Relaxed structures from a DFT study of these cases:
- an O vacancy with added 2 H near the interface of amorphous HfO2 on amorphous In3GaZn2O8
- an O vacancy near the interface of amorphous HfO2 on amorphous In3GaZn2O8

They can include metastable forms and reference structures, such as a clean host or a free molecule. Learned potentials proposed many of the starting structures, and made any amorphous part.

A periodic cell (Ga10H2Hf40In30O159Zn20, charge +4), relaxed in r2SCAN:
261
Lattice="11 0 0 0 11 0 0 0 26.6804" pbc="T T T"
In 1.75 9.25 0.312
O 4.383 5.717 0.359
O 5.117 10.963 0.514
O 3.495 8.238 0.749
Ga 0.843 4.076 0.755
O 10.515 5.379 0.909
In 9.63 1.822 0.959
Zn 5.089 1.84 1.072
O 0.432 7.762 1.141
O 7.002 5.273 1.436
Zn 6.922 7.369 1.454
O 7.451 9.641 1.503
O 8.872 7.325 1.593
In 9.644 9.375 1.816
O 0.577 2.606 1.907
O 0.725 10.182 1.947
O 1.949 5.02 2.017
In 4.871 9.478 1.982
In 1.863 0.941 2.054
In 3.674 6.473 2.136
Zn 7.246 0.38 2.326
In 8.888 5.245 2.323
O 3.571 2.146 2.383
Ga 0.754 6.44 2.425
O 9.263 0.391 2.481
O 6.396 2.225 2.533
Zn 5.928 4.086 2.472
O 9.134 3.181 2.738
O 5.402 7.581 2.783
O 3.151 10.392 2.96
Zn 3.026 3.757 3.305
O 2.14 7.295 3.338
O 4.596 4.982 3.498
O 5.806 10.662 3.56
O 10.534 5.859 3.671
Zn 4.315 0.88 3.764
In 1.594 9.213 3.762
Zn 7.775 2.395 3.93
In 10.979 3.41 3.936
O 10.309 9.056 3.913
O 0.712 1.282 4.213
O 7.911 5.605 4.219
In 9.996 0.105 4.506
In 5.796 6.543 4.652
In 9.269 7.345 4.666
O 1.856 3.804 4.847
O 8.042 0.64 4.907
O 7.308 8.038 4.931
In 6.663 9.892 5.318
O 3.542 1.375 5.409
O 7.071 3.055 5.625
O 9.801 3.649 5.625
Ga 8.094 4.62 5.816
O 3.896 6.859 5.756
O 1.914 9.161 5.83
In 1.579 1.405 6.151
In 2.619 5.237 6.158
O 6.316 5.429 6.326
O 4.777 9.685 6.389
O 10.771 0.076 6.497
O 9.92 7.948 6.548
Ga 3.43 8.409 6.596
Zn 5.481 3.539 6.742
Ga 4.26 0.417 6.8
In 7.647 1.395 6.879
Zn 0.335 9.19 6.937
O 7.517 10.33 7.183
O 5.588 1.537 7.365
O 3.789 4.108 7.413
O 8.798 5.322 7.432
O 1.019 5.551 7.41
In 10.57 4.01 7.616
O 2.744 0.436 7.829
O 0.854 2.329 7.921
Ga 9.132 7.078 7.908
O 9.099 2.279 8.02
Zn 6.481 6.013 8.105
O 2.988 8.088 8.429
In 10.363 0.567 8.512
O 6.358 4.013 8.724
O 7.536 7.569 8.742
Zn 1.382 6.662 8.937
O 0.556 9.728 8.87
In 7.031 9.685 9.052
Zn 5.41 1.322 9.336
Zn 2.163 2.052 9.313
O 10.382 6.989 9.273
In 4.364 4.453 9.399
In 2.668 9.987 9.38
In 8.043 3.256 9.607
O 4.922 10.394 9.6
O 7.275 1.107 9.673
O 5.324 6.398 9.698
O 9.088 9.97 9.701
O 10.01 4.218 9.786
O 4.023 2.477 9.901
O 2.701 5.585 10.127
Ga 10.533 8.743 10.224
O 10.392 1.197 10.481
In 3.702 7.389 10.531
O 2.321 0.521 10.719
O 1.315 7.804 10.732
Ga 9.734 5.868 10.76
In 6.951 7.088 10.985
O 7.897 5.235 11.073
In 8.517 0.446 11.2
O 1.636 2.975 11.175
O 6.63 9.142 11.162
O 9.125 7.603 11.312
Ga 5.105 10.163 11.539
In 10.58 3.024 11.552
O 3.494 9.146 11.599
Zn 0.727 0.362 11.734
O 8.452 2.606 11.718
In 3.579 1.938 11.908
In 2.07 4.813 11.975
O 10.839 9.646 12.017
O 5.483 0.934 12.24
O 4.042 4.032 12.235
O 10.803 5.187 12.189
O 5.133 6.82 12.406
Zn 7.461 3.958 12.465
In 1.423 8.368 12.729
O 10.819 1.499 13.117
In 9.134 8.7 13.072
O 8.209 10.671 13.104
Ga 4.886 5.229 13.284
O 2.176 6.412 13.443
O 2.663 0.981 13.556
O 5.183 9.931 13.668
O 7.539 7.614 13.81
Zn 5.666 8.098 13.786
O 6.478 4.445 13.909
O 10.689 7.57 13.919
O 1.201 3.85 13.97
Hf 6.33 0.499 14.22
Hf 0.291 5.696 14.236
H 8.627 5.049 14.343
Zn 3.382 10.354 14.346
Zn 9.697 0.51 14.4
Hf 1.241 1.952 14.588
O 2.264 8.762 14.649
O 9.371 5.043 14.966
O 4.215 5.34 15.033
O 5.168 2.003 15.098
O 8.05 0.646 15.37
Hf 3.08 7.047 15.447
O 0.411 10.953 15.367
Zn 7.524 6.862 15.471
O 4.901 7.989 15.641
O 10.397 2.322 15.724
Hf 5.644 3.948 15.842
O 1.299 6.058 15.982
O 2.387 2.328 16.226
O 5.852 10.826 16.178
O 3.083 10.703 16.287
H 10.479 1.641 16.409
O 7.334 2.889 16.474
O 6.748 5.507 16.509
Hf 9.118 3.771 16.671
Hf 1.31 9.787 16.698
Hf 4.26 1.217 16.881
O 7.602 8.022 17.023
Hf 5.738 9.009 17.216
Hf 7.691 0.918 17.319
O 2.531 7.893 17.328
O 4.471 3.479 17.373
O 10.755 8.248 17.384
O 0.116 4.223 17.547
O 9.432 10.779 17.687
Hf 2.022 3.36 17.892
Hf 0.856 6.584 17.948
O 8.745 4.967 18.128
O 9.2 2.226 18.171
O 5.871 1.324 18.308
Hf 9.017 8.854 18.359
Hf 7.016 6.132 18.456
O 5.319 7.455 18.478
O 4.468 9.967 18.534
O 7.179 10.077 18.508
O 1.23 10.738 18.451
O 3.303 1.876 18.682
O 2.235 5.184 18.805
O 0.833 2.223 19.08
Hf 10.453 0.617 19.284
O 6.008 4.795 19.337
Hf 5.189 3.017 19.504
Hf 10.147 3.784 19.495
O 8.343 7.285 19.534
Hf 3.658 8.215 19.507
O 10.729 5.916 19.586
O 1.53 7.712 19.728
O 10.041 9.524 19.972
Hf 5.899 10.771 20.082
Hf 2.478 0.715 20.152
O 6.802 2.412 20.494
O 8.671 4.555 20.643
O 4.485 1.079 20.746
O 9.807 2.022 20.686
O 3.646 6.618 20.746
Hf 1.575 5.777 20.784
O 2.68 9.748 20.755
O 5.062 9.093 20.927
O 0.595 0.223 21.02
O 0.491 4.021 21.09
O 4.262 3.728 21.17
Hf 9.303 6.373 21.209
Hf 0.684 9.104 21.259
O 7.352 10.66 21.384
O 2.263 1.953 21.755
O 0.14 7.007 21.906
Hf 7.529 3.466 21.981
O 8.04 7.628 22.126
Hf 0.263 2.14 22.173
Hf 4.444 5.513 22.316
O 6.449 5.189 22.39
O 2.287 5.644 22.634
Hf 4.144 2.171 22.701
Hf 3.909 9.146 22.673
Hf 8.201 9.545 22.711
O 1.972 8.585 22.847
O 10.226 9.412 22.8
O 4.193 0.05 23.132
O 8.901 5.358 23.051
O 6.214 2.361 23.22
O 8.959 2.607 23.247
O 4.839 7.385 23.3
O 0.59 0.683 23.746
O 4.065 4.051 23.668
O 0.475 3.268 23.844
Hf 7.285 6.586 23.84
Hf 1.378 6.898 23.924
O 7.282 8.647 24.299
O 8.636 10.931 24.26
O 3.223 1.841 24.584
Hf 9.75 4.216 24.569
Hf 7.535 1.698 24.68
Hf 10.512 10.246 24.742
O 6.145 0.193 24.917
O 10.951 5.912 24.928
O 3.775 9.195 24.875
O 5.772 5.787 25.005
O 2.826 6.314 25.114
Hf 4.141 0.123 25.294
Hf 1.194 1.884 25.311
O 0.608 8.509 25.269
O 8.044 3.516 25.448
O 8.44 6.231 25.486
Hf 3.876 4.298 25.646
Hf 4.521 7.376 25.642
Hf 7.279 9.903 26.121
O 10.867 0.544 26.235
O 10.599 3.106 26.198
O 9.294 9.143 26.23
O 5.317 3.112 26.345
O 2.176 3.505 26.302
Zn 6.766 4.658 26.317
Hf 10.041 7.112 26.385
O 2.407 0.302 26.53
O 7.939 0.968 26.636
O 6.07 8.274 26.596

A periodic cell (Ga10H2Hf40In30O159Zn20, charge +4), relaxed in r2SCAN:
261
Lattice="11 0 0 0 11 0 0 0 26.6804" pbc="T T T"
In 1.75 9.249 0.31
O 4.383 5.717 0.356
O 5.112 10.967 0.521
O 3.499 8.239 0.747
Ga 0.849 4.074 0.75
O 10.52 5.376 0.909
In 9.637 1.82 0.956
Zn 5.079 1.845 1.072
O 0.433 7.762 1.14
O 7.003 5.274 1.43
Zn 6.924 7.37 1.446
O 7.452 9.637 1.495
O 8.875 7.325 1.595
In 9.645 9.375 1.812
O 0.574 2.607 1.903
O 0.725 10.184 1.945
O 1.948 5.018 2.019
In 4.869 9.482 1.986
In 1.862 0.943 2.06
In 3.672 6.474 2.131
Zn 7.241 0.386 2.302
In 8.887 5.246 2.321
O 3.566 2.151 2.387
Ga 0.753 6.439 2.423
O 9.257 0.392 2.479
O 6.391 2.228 2.531
Zn 5.924 4.091 2.465
O 9.129 3.182 2.736
O 5.403 7.583 2.776
O 3.151 10.394 2.967
Zn 3.025 3.761 3.315
O 2.139 7.296 3.337
O 4.593 4.987 3.494
O 5.813 10.668 3.558
O 10.532 5.86 3.672
Zn 4.322 0.886 3.762
In 1.591 9.213 3.761
Zn 7.767 2.396 3.931
In 10.973 3.418 3.932
O 10.306 9.062 3.91
O 0.711 1.288 4.204
O 7.906 5.621 4.214
In 9.992 0.114 4.501
In 5.789 6.558 4.649
In 9.262 7.354 4.662
O 8.043 0.655 4.925
O 1.851 3.803 4.858
O 7.301 8.053 4.943
In 6.667 9.912 5.326
O 3.545 1.386 5.404
O 7.052 3.07 5.621
O 9.787 3.649 5.617
Ga 8.08 4.63 5.809
O 3.888 6.871 5.758
O 1.906 9.169 5.83
In 1.58 1.43 6.138
In 2.608 5.25 6.166
O 6.303 5.444 6.32
O 4.773 9.697 6.393
O 10.772 0.092 6.486
O 9.905 7.97 6.545
Ga 3.423 8.421 6.597
Ga 4.258 0.431 6.8
Zn 5.467 3.562 6.759
In 7.636 1.431 6.893
Zn 0.326 9.205 6.936
O 7.494 10.366 7.204
O 5.576 1.56 7.372
O 3.772 4.13 7.433
O 8.792 5.335 7.416
O 1.003 5.571 7.409
In 10.556 4.025 7.605
O 2.738 0.452 7.824
O 0.847 2.345 7.911
Ga 9.118 7.086 7.897
O 9.085 2.317 8.038
Zn 6.444 6.035 8.099
O 2.975 8.105 8.43
In 10.353 0.596 8.488
O 6.337 4.06 8.728
O 7.519 7.568 8.732
Zn 1.365 6.678 8.941
O 0.536 9.756 8.869
In 7.002 9.658 9.046
Zn 5.394 1.331 9.341
Zn 2.174 2.07 9.289
O 10.364 7.017 9.267
In 4.342 4.473 9.428
In 2.658 10 9.374
In 8.02 3.325 9.643
O 4.926 10.405 9.6
O 7.254 1.248 9.712
O 5.3 6.425 9.709
O 9.053 10.003 9.686
O 10.011 4.256 9.776
O 4.013 2.492 9.9
O 2.672 5.612 10.145
Ga 10.506 8.771 10.216
O 10.393 1.206 10.46
In 3.679 7.404 10.548
O 2.325 0.542 10.708
O 1.28 7.835 10.732
Ga 9.737 5.901 10.765
In 6.927 7.089 10.996
O 7.906 5.248 11.072
In 8.5 0.499 11.161
O 1.647 3.013 11.168
O 6.616 9.144 11.153
O 9.099 7.626 11.307
In 10.609 3.038 11.488
O 3.465 9.164 11.592
Ga 5.091 10.156 11.552
Zn 0.732 0.349 11.694
O 8.526 2.655 11.808
In 3.562 1.961 11.912
In 2.046 4.857 12.016
O 10.8 9.671 12.014
O 4.014 4.059 12.211
O 10.78 5.208 12.211
O 5.433 0.925 12.251
O 5.173 6.828 12.437
Zn 7.637 4.082 12.591
In 1.391 8.385 12.734
O 8.153 10.717 13.046
O 10.883 1.458 13.097
In 9.097 8.734 13.058
Ga 4.897 5.216 13.272
O 2.199 6.477 13.445
O 2.625 1.014 13.583
O 5.166 9.902 13.658
O 6.426 4.371 13.902
O 10.68 7.616 13.906
O 7.568 7.686 13.916
Zn 5.711 8.067 13.88
O 1.224 3.909 13.955
Hf 6.298 0.481 14.218
Zn 9.574 0.633 14.231
Hf 0.16 5.732 14.284
Zn 3.376 10.36 14.336
H 9.921 2.986 14.469
Hf 1.244 2.051 14.593
O 2.192 8.818 14.687
O 4.215 5.33 15.027
O 5.16 1.984 15.103
O 9.416 5.266 15.171
O 10.184 2.567 15.301
O 8.047 0.575 15.362
Zn 7.952 6.65 15.419
Hf 3.053 7.011 15.376
O 0.237 0.003 15.579
O 4.831 8.001 15.65
Hf 5.673 3.947 15.832
O 1.307 6.058 15.976
O 2.346 2.332 16.236
O 5.825 10.793 16.159
H 10.558 0.143 16.288
O 3.057 10.743 16.272
O 7.355 2.857 16.451
O 6.826 5.457 16.49
Hf 9.093 3.863 16.651
Hf 1.448 9.663 16.79
Hf 4.303 1.205 16.886
O 7.647 7.945 16.989
Hf 5.798 8.955 17.168
Hf 7.748 0.935 17.307
O 2.526 7.9 17.32
O 4.482 3.439 17.359
O 10.78 8.218 17.385
O 0.126 4.156 17.54
O 9.502 10.753 17.63
Hf 2.039 3.33 17.918
Hf 0.86 6.542 17.946
O 9.251 2.196 18.127
O 8.749 4.929 18.212
O 5.914 1.302 18.304
Hf 9.028 8.825 18.334
Hf 7.034 6.122 18.421
O 5.343 7.436 18.459
O 4.511 9.929 18.5
O 7.237 10.065 18.468
O 1.291 10.659 18.486
O 3.334 1.844 18.685
O 2.25 5.17 18.793
O 0.875 2.164 19.097
Hf 10.485 0.591 19.273
O 6.009 4.789 19.309
Hf 5.216 3.007 19.497
Hf 10.146 3.74 19.486
O 8.363 7.271 19.523
Hf 3.703 8.192 19.51
O 10.746 5.884 19.578
O 1.554 7.688 19.721
O 10.058 9.513 19.949
Hf 5.921 10.744 20.043
Hf 2.508 0.694 20.162
O 6.831 2.421 20.488
O 4.521 1.049 20.743
O 9.824 1.98 20.669
O 8.719 4.52 20.687
O 3.667 6.587 20.736
Hf 1.589 5.754 20.779
O 2.71 9.724 20.76
O 5.084 9.068 20.915
O 0.618 0.198 21.021
O 0.522 3.984 21.068
O 4.287 3.708 21.168
Hf 9.313 6.359 21.201
Hf 0.701 9.084 21.243
O 7.371 10.639 21.35
O 2.286 1.931 21.76
O 0.15 6.987 21.894
Hf 7.532 3.462 21.99
O 8.049 7.618 22.116
Hf 0.282 2.119 22.162
Hf 4.455 5.5 22.317
O 6.46 5.186 22.387
O 2.296 5.633 22.63
Hf 4.164 2.154 22.7
Hf 3.919 9.137 22.666
Hf 8.215 9.535 22.692
O 1.98 8.571 22.84
O 10.239 9.399 22.787
O 4.208 0.037 23.132
O 8.908 5.366 23.066
O 6.226 2.345 23.224
O 8.973 2.598 23.239
O 4.845 7.377 23.294
O 0.607 0.67 23.742
O 4.075 4.036 23.665
O 0.488 3.253 23.833
Hf 7.293 6.585 23.839
Hf 1.383 6.888 23.918
O 8.646 10.923 24.246
O 7.293 8.646 24.285
O 3.236 1.828 24.585
Hf 9.766 4.2 24.556
Hf 7.549 1.687 24.68
Hf 10.522 10.236 24.73
O 6.154 0.186 24.923
O 10.955 5.904 24.926
O 3.776 9.186 24.87
O 5.774 5.779 24.999
O 2.831 6.304 25.107
Hf 4.147 0.112 25.296
Hf 1.206 1.874 25.308
O 0.614 8.5 25.264
O 8.056 3.51 25.439
O 8.434 6.243 25.497
Hf 3.885 4.293 25.642
Hf 4.523 7.37 25.638
Hf 7.291 9.891 26.111
O 10.87 0.538 26.225
O 10.61 3.101 26.191
O 9.303 9.14 26.225
O 5.326 3.115 26.349
O 2.184 3.499 26.3
Zn 6.782 4.657 26.309
Hf 10.046 7.106 26.382
O 2.409 0.297 26.528
O 7.95 0.961 26.634
O 6.077 8.27 26.581

A periodic cell (Ga10H2Hf40In30O159Zn20, charge +4), relaxed in r2SCAN:
261
Lattice="11 0 0 0 11 0 0 0 26.6804" pbc="T T T"
In 1.753 9.253 0.309
O 4.389 5.724 0.355
O 5.116 10.973 0.519
O 3.502 8.244 0.744
Ga 0.85 4.077 0.753
O 10.521 5.379 0.907
In 9.64 1.823 0.955
Zn 5.077 1.849 1.074
O 0.438 7.762 1.138
O 7.005 5.28 1.429
Zn 6.925 7.375 1.45
O 7.455 9.639 1.495
O 8.877 7.327 1.589
In 9.646 9.377 1.811
O 0.578 2.609 1.908
O 0.725 10.184 1.945
O 1.951 5.022 2.018
In 4.869 9.484 1.981
In 1.865 0.944 2.053
In 3.673 6.479 2.128
Zn 7.243 0.389 2.297
In 8.889 5.247 2.318
O 3.567 2.153 2.39
Ga 0.754 6.441 2.425
O 9.261 0.394 2.477
O 6.397 2.232 2.524
Zn 5.928 4.093 2.461
O 9.133 3.183 2.735
O 5.403 7.587 2.779
O 3.149 10.395 2.965
Zn 3.024 3.766 3.314
O 2.141 7.3 3.336
O 4.595 4.988 3.49
O 5.808 10.671 3.551
O 10.531 5.861 3.671
Zn 4.314 0.885 3.766
In 1.59 9.215 3.76
Zn 7.77 2.394 3.925
In 10.973 3.414 3.936
O 10.303 9.058 3.911
O 0.707 1.286 4.213
O 7.903 5.61 4.214
In 9.99 0.108 4.502
In 5.783 6.547 4.649
In 9.26 7.347 4.661
O 8.038 0.644 4.909
O 1.849 3.809 4.853
O 7.297 8.039 4.943
In 6.657 9.899 5.31
O 3.54 1.381 5.411
O 7.046 3.057 5.616
O 9.782 3.644 5.62
Ga 8.074 4.62 5.809
O 3.883 6.858 5.764
O 1.901 9.163 5.83
In 1.572 1.409 6.148
In 2.602 5.239 6.176
O 6.295 5.426 6.32
O 4.767 9.688 6.388
O 10.762 0.075 6.493
O 9.902 7.949 6.548
Ga 3.417 8.412 6.596
Ga 4.253 0.421 6.803
Zn 5.459 3.542 6.752
In 7.627 1.408 6.873
Zn 0.321 9.188 6.936
O 7.492 10.345 7.184
O 5.573 1.544 7.383
O 3.768 4.109 7.434
O 8.777 5.32 7.425
O 0.993 5.552 7.419
In 10.544 4.007 7.612
O 2.732 0.442 7.825
O 0.834 2.33 7.916
Ga 9.1 7.076 7.898
O 9.075 2.284 8.024
Zn 6.443 6.007 8.101
O 2.967 8.096 8.429
In 10.342 0.568 8.5
O 6.334 4.025 8.73
O 7.499 7.564 8.727
Zn 1.347 6.664 8.944
O 0.531 9.728 8.872
In 6.986 9.669 9.033
Zn 2.154 2.065 9.3
O 10.337 6.989 9.275
Zn 5.382 1.319 9.357
In 4.343 4.445 9.427
In 2.646 9.997 9.377
In 8.013 3.258 9.622
O 4.91 10.389 9.599
O 7.249 1.169 9.709
O 5.295 6.402 9.708
O 9.048 9.964 9.674
O 9.981 4.214 9.791
O 4 2.472 9.926
O 2.679 5.593 10.13
Ga 10.5 8.745 10.225
O 10.354 1.183 10.472
In 3.669 7.4 10.521
O 2.286 0.535 10.706
O 1.264 7.785 10.734
Ga 9.711 5.878 10.764
In 6.922 7.097 10.967
O 7.878 5.239 11.053
In 8.487 0.416 11.18
O 1.624 3.005 11.152
O 6.616 9.152 11.155
O 9.078 7.608 11.324
In 10.579 3.009 11.518
O 3.434 9.165 11.562
Ga 5.074 10.144 11.557
Zn 0.711 0.332 11.726
O 8.462 2.584 11.805
In 3.509 1.933 11.937
In 2.012 4.848 11.977
O 10.789 9.642 12.002
O 4.032 4.043 12.217
O 10.76 5.189 12.203
O 5.407 0.923 12.255
O 5.139 6.887 12.427
Zn 7.612 4.02 12.512
In 1.405 8.38 12.726
O 10.878 1.486 13.08
In 9.085 8.704 13.091
O 8.147 10.681 13.092
Ga 4.702 5.324 13.255
O 2.253 6.467 13.418
O 2.572 1 13.599
O 5.155 9.886 13.639
O 6.538 4.77 13.837
O 1.267 3.947 13.934
H 6.95 5.668 13.923
O 7.572 7.483 13.91
O 10.696 7.606 13.895
Zn 5.751 8.082 13.91
Hf 6.289 0.474 14.213
Zn 9.53 0.88 14.29
Hf 0.173 5.716 14.272
Zn 3.357 10.381 14.336
Hf 1.172 2.116 14.638
O 2.218 8.805 14.681
O 4.214 5.321 15.033
O 5.23 2.071 15.069
O 9.436 5.298 15.18
O 8.008 0.607 15.38
Hf 3.058 7.045 15.401
O 10.334 2.426 15.474
Zn 8.11 6.727 15.588
O 0.251 10.866 15.56
O 4.848 8.004 15.663
Hf 5.682 4.006 15.91
O 1.306 6.076 15.965
O 5.765 10.8 16.122
H 10.558 0.071 16.233
O 2.414 2.384 16.221
O 3.056 10.762 16.282
O 7.417 2.948 16.405
Hf 9.279 3.76 16.539
O 6.708 5.604 16.477
Hf 4.296 1.242 16.845
Hf 1.45 9.681 16.809
O 7.692 8.027 16.982
Hf 5.803 8.974 17.186
Hf 7.763 0.992 17.325
O 2.541 7.894 17.324
O 4.521 3.491 17.388
O 10.787 8.228 17.409
O 0.177 4.191 17.555
O 9.5 10.786 17.652
Hf 2.058 3.346 17.926
Hf 0.864 6.545 17.945
O 8.774 4.931 18.085
O 9.233 2.215 18.191
O 5.92 1.341 18.264
Hf 7.089 6.09 18.426
Hf 9.048 8.864 18.358
O 5.38 7.457 18.476
O 4.519 9.939 18.513
O 7.232 10.106 18.466
O 1.293 10.679 18.503
O 3.353 1.853 18.666
O 2.27 5.184 18.803
O 0.885 2.184 19.098
Hf 10.487 0.627 19.285
O 6.043 4.782 19.319
Hf 5.234 3.008 19.512
Hf 10.121 3.777 19.465
O 8.383 7.291 19.521
Hf 3.728 8.195 19.516
O 10.745 5.904 19.573
O 1.567 7.7 19.725
O 10.066 9.545 19.972
Hf 5.931 10.755 20.049
Hf 2.517 0.706 20.152
O 6.847 2.404 20.49
O 8.674 4.564 20.63
O 4.53 1.065 20.735
O 9.829 2.017 20.688
O 3.682 6.596 20.745
Hf 1.594 5.77 20.78
O 2.723 9.74 20.763
O 5.099 9.082 20.925
O 0.632 0.224 21.028
O 0.504 4.016 21.066
O 4.304 3.72 21.172
Hf 9.324 6.374 21.198
Hf 0.716 9.104 21.244
O 7.38 10.643 21.354
O 2.301 1.957 21.747
O 0.161 7.004 21.895
Hf 7.554 3.469 21.984
O 8.059 7.624 22.119
Hf 0.3 2.148 22.156
Hf 4.464 5.508 22.323
O 6.468 5.188 22.392
O 2.303 5.641 22.629
Hf 4.172 2.166 22.702
Hf 3.928 9.149 22.669
Hf 8.226 9.542 22.696
O 1.99 8.584 22.844
O 10.249 9.409 22.792
O 8.917 5.352 23.042
O 4.214 0.051 23.131
O 6.237 2.36 23.217
O 8.973 2.608 23.25
O 4.855 7.387 23.298
O 0.612 0.684 23.742
O 4.079 4.043 23.669
O 0.491 3.269 23.837
Hf 7.3 6.586 23.834
Hf 1.39 6.898 23.915
O 7.302 8.647 24.287
O 8.652 10.928 24.25
O 3.239 1.838 24.585
Hf 9.764 4.214 24.565
Hf 7.553 1.695 24.679
Hf 10.53 10.247 24.729
O 6.159 0.193 24.92
O 10.964 5.913 24.923
O 3.786 9.197 24.87
O 5.783 5.788 25
O 2.838 6.312 25.105
Hf 4.152 0.122 25.296
Hf 1.207 1.884 25.306
O 0.621 8.509 25.264
O 8.059 3.513 25.45
O 8.453 6.229 25.479
Hf 3.884 4.301 25.645
Hf 4.531 7.377 25.634
Hf 7.297 9.896 26.109
O 10.877 0.545 26.228
O 10.613 3.106 26.194
O 9.309 9.143 26.224
O 2.187 3.504 26.305
Zn 6.778 4.658 26.31
O 5.324 3.12 26.351
Hf 10.053 7.112 26.38
O 2.414 0.303 26.53
O 7.953 0.963 26.634
O 6.081 8.276 26.583
